Relaxed crystal structures

In2Cr3O12 (R32), relaxed in r2SCAN+U:
{"group": "R32", "cell": {"a": 8.801, "c": 13.378}, "sites": [["In", "6c", 0, 0, 0.1898], ["Cr", "9d", 0.279, 0, 0], ["O", "18f", 0.1294, 0.9128, 0.0879], ["O", "18f", 0.4616, 0.1574, 0.0468]]}

Sc2Cr3O12 (R32), relaxed in r2SCAN+U:
{"group": "R32", "cell": {"a": 8.78, "c": 13.118}, "sites": [["Sc", "6c", 0, 0, 0.1945], ["Cr", "9d", 0.2775, 0, 0], ["O", "18f", 0.131, 0.9205, 0.0915], ["O", "18f", 0.4625, 0.1605, 0.0443]]}

BeCrO4 (Cc), relaxed in r2SCAN+U:
{"group": "Cc", "cell": {"a": 4.933, "b": 8.903, "c": 8.288, "beta": 89.77}, "sites": [["Be", "4a", 0.9755, 0.3347, 0.0622], ["Cr", "4a", 0.9748, 0.6605, 0.9368], ["O", "4a", 0.0808, 0.496, -0.0022], ["O", "4a", 0.7211, 0.2818, 0.9533], ["O", "4a", 0.2167, 0.2127, 0.0478], ["O", "4a", 0.8804, 0.3484, 0.2481]]}
